Relaxed surfaces of SrMnO3 (Pm-3m)

Miller indices refer to the conventional cell with roughly a = 3.8 Å. A slab's termination, or an adsorbate's site, needn't be the most stable one. Unless it was free, the lattice is the bulk crystal's, which may come from another functional.

A (211) slab (14 Mn, 42 O and 14 Sr atoms, net moment 4 μB), relaxed in r2SCAN with the first 26 atoms held:
70
Lattice="5.3615 0 0 0 13.1329 0 0 0 26.2341" pbc="T T F"
Mn 2.681 1.094 11.569
O 0 4.378 11.569
Sr 2.681 4.378 11.569
Mn 2.681 7.661 11.569
O 0 10.944 11.569
Sr 2.681 10.944 11.569
O 1.34 2.189 12.343
O 4.021 2.189 12.343
O 1.34 8.755 12.343
O 4.021 8.755 12.343
Sr 0 0 13.117
O 2.681 0 13.117
Mn 0 3.283 13.117
Sr 0 6.566 13.117
O 2.681 6.566 13.117
Mn 0 9.85 13.117
O 1.34 4.378 13.891
O 4.021 4.378 13.891
O 1.34 10.944 13.891
O 4.021 10.944 13.891
O 0 2.189 14.665
Sr 2.681 2.189 14.665
Mn 2.681 5.472 14.665
O 0 8.755 14.665
Sr 2.681 8.755 14.665
Mn 2.681 12.038 14.665
O 2.681 9.117 7.22
O 2.681 2.359 7.322
Sr 2.681 0.141 8.427
Sr 2.681 6.684 8.429
O 0 6.788 8.531
O 0 0.207 8.576
Mn 2.681 3.427 8.578
Mn 2.681 9.998 8.571
O 1.335 10.97 8.982
O 4.026 10.971 8.983
O 1.334 4.484 9.061
O 4.027 4.485 9.061
Mn 0 5.62 9.874
O 2.681 8.832 9.869
Mn 0 12.198 9.92
O 2.681 2.182 9.953
Sr 0 2.271 10.083
Sr 0 8.791 10.098
O 1.359 6.598 10.728
O 4.004 6.598 10.729
O 1.378 13.116 10.771
O 3.984 13.116 10.772
O 1.378 6.583 15.462
O 3.983 6.584 15.463
O 1.358 13.101 15.505
O 4.003 13.102 15.506
Sr 0 10.908 16.136
Sr 0 4.295 16.151
O 2.681 4.384 16.281
Mn 0 7.502 16.314
Mn 0 0.946 16.36
O 2.681 10.868 16.365
O 1.335 2.081 17.173
O 4.027 2.082 17.173
O 1.336 8.729 17.251
O 4.026 8.73 17.252
Mn 2.681 3.139 17.656
O 0 6.359 17.659
Mn 2.681 9.702 17.663
O 0 12.911 17.703
Sr 2.681 6.425 17.807
Sr 2.681 13.015 17.805
O 2.681 4.207 18.912
O 2.681 10.582 19.014

A (211) slab (14 Mn, 42 O and 14 Sr atoms), relaxed in r2SCAN with the first 30 atoms held:
70
Lattice="5.3615 0 0 0 13.1329 0 0 0 25.4602" pbc="T T F"
O 1.34 2.189 10.795
O 4.021 2.189 10.795
O 1.34 8.755 10.795
O 4.021 8.755 10.795
O 0 0 11.569
Sr 2.681 0 11.569
Mn 2.681 3.283 11.569
O 0 6.566 11.569
Sr 2.681 6.566 11.569
Mn 2.681 9.85 11.569
O 1.34 4.378 12.343
O 4.021 4.378 12.343
O 1.34 10.944 12.343
O 4.021 10.944 12.343
Sr 0 2.189 13.117
O 2.681 2.189 13.117
Mn 0 5.472 13.117
Sr 0 8.755 13.117
O 2.681 8.755 13.117
Mn 0 12.038 13.117
O 1.34 0 13.891
O 4.021 0 13.891
O 1.34 6.566 13.891
O 4.021 6.566 13.891
Mn 2.681 1.094 14.665
O 0 4.378 14.665
Sr 2.681 4.378 14.665
Mn 2.681 7.661 14.665
O 0 10.944 14.665
Sr 2.681 10.944 14.665
O 1.411 4.616 7.753
O 3.95 4.616 7.753
O 1.411 11.182 7.753
O 3.95 11.182 7.753
Sr 2.681 2.13 8.512
O 0 2.187 8.528
Mn 2.681 5.284 8.504
Sr 2.681 8.696 8.512
O 0 8.754 8.528
Mn 2.681 11.851 8.504
O 1.423 0.074 9.252
O 3.938 0.074 9.252
O 1.423 6.64 9.252
O 3.938 6.64 9.252
Mn 0 1.102 9.877
Mn 0 7.669 9.877
Sr 0 4.409 9.965
O 2.681 4.373 10.008
O 2.681 10.939 10.008
Sr 0 10.975 9.965
O 1.369 2.196 15.45
O 3.993 2.196 15.45
O 1.369 8.762 15.45
O 3.993 8.762 15.45
Sr 0 6.517 16.089
Sr 0 13.084 16.089
O 2.681 0.08 16.318
O 2.681 6.647 16.318
Mn 0 3.156 16.353
Mn 0 9.722 16.353
O 1.271 4.249 17.187
O 4.091 4.249 17.187
O 1.271 10.815 17.187
O 4.091 10.815 17.187
Sr 2.681 2.189 17.623
Mn 2.681 5.31 17.628
Sr 2.681 8.755 17.623
Mn 2.681 11.877 17.628
O 0 1.919 17.689
O 0 8.486 17.689

A (100) slab (6 Mn, 18 O and 6 Sr atoms), relaxed in r2SCAN with the first 10 atoms held:
30
Lattice="5.3615 0 0 0 5.3615 0 0 0 24.8778" pbc="T T F"
Mn 2.681 0 11.491
O 1.34 1.34 11.491
O 4.021 1.34 11.491
Mn 0 2.681 11.491
O 1.34 4.021 11.491
O 4.021 4.021 11.491
Sr 0 0 13.387
O 2.681 0 13.387
O 0 2.681 13.387
Sr 2.681 2.681 13.387
O 1.34 1.34 7.677
O 4.021 1.34 7.677
O 1.34 4.021 7.677
O 4.021 4.021 7.677
Mn 2.681 0 7.787
Mn 0 2.681 7.787
Sr 0 0 9.48
Sr 2.681 2.681 9.48
O 2.681 0 9.576
O 0 2.681 9.576
O 1.34 1.34 15.335
O 4.021 1.34 15.335
O 1.34 4.021 15.335
O 4.021 4.021 15.335
Mn 2.681 0 15.358
Mn 0 2.681 15.358
Sr 0 0 17.052
Sr 2.681 2.681 17.052
O 2.681 0 17.231
O 0 2.681 17.231

A (210) slab (14 Mn, 42 O and 14 Sr atoms, net moment 4 μB), relaxed in r2SCAN with the first 26 atoms held:
70
Lattice="7.5823 0 0 -3.7911 8.4772 0 0 0 27.2681" pbc="T T F"
O 1.896 0 11.939
O 5.687 0 11.939
Mn -1.896 4.239 11.939
O 0 4.239 11.939
Mn 1.896 4.239 11.939
O 3.791 4.239 11.939
Sr 0 1.695 12.786
Sr 3.791 1.695 12.786
O -1.896 5.934 12.786
O 1.896 5.934 12.786
O 1.896 3.391 13.634
O 5.687 3.391 13.634
Mn -1.896 7.63 13.634
O 0 7.63 13.634
Mn 1.896 7.63 13.634
O 3.791 7.63 13.634
O 1.896 0.848 14.482
O 5.687 0.848 14.482
Sr 0 5.086 14.482
Sr 3.791 5.086 14.482
O 0 2.543 15.33
Mn 1.896 2.543 15.33
O 3.791 2.543 15.33
Mn 5.687 2.543 15.33
O -1.896 6.782 15.33
O 1.896 6.782 15.33
O 2.463 6.566 7.025
O 4.767 5.095 7.696
Sr -0.081 0.252 7.756
O -0.013 6.016 8.223
Mn 1.667 6.309 8.405
O 1.741 1.78 8.525
O 5.819 1.792 8.579
Mn -1.799 5.998 8.619
Sr 3.819 3.23 9.176
O -2.168 7.631 9.2
O 2.013 7.647 9.42
Sr 0.025 3.393 9.46
O 2.109 5.051 9.488
Mn 1.885 0.945 10.115
O 3.775 0.83 10.188
Mn 5.663 0.961 10.183
O -1.867 5.088 10.173
O -0.013 0.875 10.276
O 1.912 2.583 10.979
O 5.661 2.568 11.071
Sr 3.799 6.839 11.17
Sr -0.027 6.916 11.193
Sr 3.818 8.343 16.075
Sr -0.008 8.42 16.099
O 1.921 4.214 16.197
O 5.67 4.198 16.289
O 0.013 5.907 16.992
O 1.867 1.694 17.095
Mn 1.919 5.821 17.085
O 3.807 5.952 17.08
Mn -1.885 5.837 17.153
O 5.473 1.731 17.78
Sr -0.025 3.389 17.809
O 1.778 7.612 17.848
Sr 3.764 3.552 18.092
O -1.623 7.628 18.068
Mn 1.799 0.784 18.649
O -1.741 5.002 18.744
O 1.763 4.99 18.689
Mn 5.915 0.473 18.864
O 0.013 0.765 19.045
Sr 0.081 6.53 19.512
O 2.815 1.687 19.572
O 5.119 0.216 20.243

A (110) slab (8 Mn, 24 O and 8 Sr atoms), relaxed in r2SCAN with the first 16 atoms held:
40
Lattice="5.3615 0 0 0 7.5823 0 0 0 26.123" pbc="T T F"
Sr 0 0 11.721
O 2.681 0 11.721
Mn 2.681 1.896 11.721
Sr 0 3.791 11.721
O 2.681 3.791 11.721
Mn 2.681 5.687 11.721
O 1.34 1.896 13.061
O 4.021 1.896 13.061
O 1.34 5.687 13.061
O 4.021 5.687 13.061
O 0 0 14.402
Sr 2.681 0 14.402
Mn 0 1.896 14.402
O 0 3.791 14.402
Sr 2.681 3.791 14.402
Mn 0 5.687 14.402
O 3.868 1.896 7.928
O 1.495 5.687 7.929
O 0.001 0 8.949
O 0.001 3.791 8.949
Sr 2.681 0 9.003
Sr 2.681 3.791 9.003
Mn 5.142 1.896 9.066
Mn 0.221 5.687 9.066
O 1.493 1.896 10.258
O 3.869 5.687 10.258
O 4.171 1.896 10.541
O 1.191 5.687 10.541
O 1.49 1.896 15.582
O 3.871 5.687 15.582
O 4.173 1.896 15.865
O 1.188 5.687 15.865
Sr 5.361 0 17.12
Mn 2.46 1.896 17.057
Sr 5.361 3.791 17.12
Mn 2.9 5.687 17.057
O 2.68 0 17.173
O 2.68 3.791 17.173
O 1.185 1.896 18.194
O 4.174 5.687 18.195
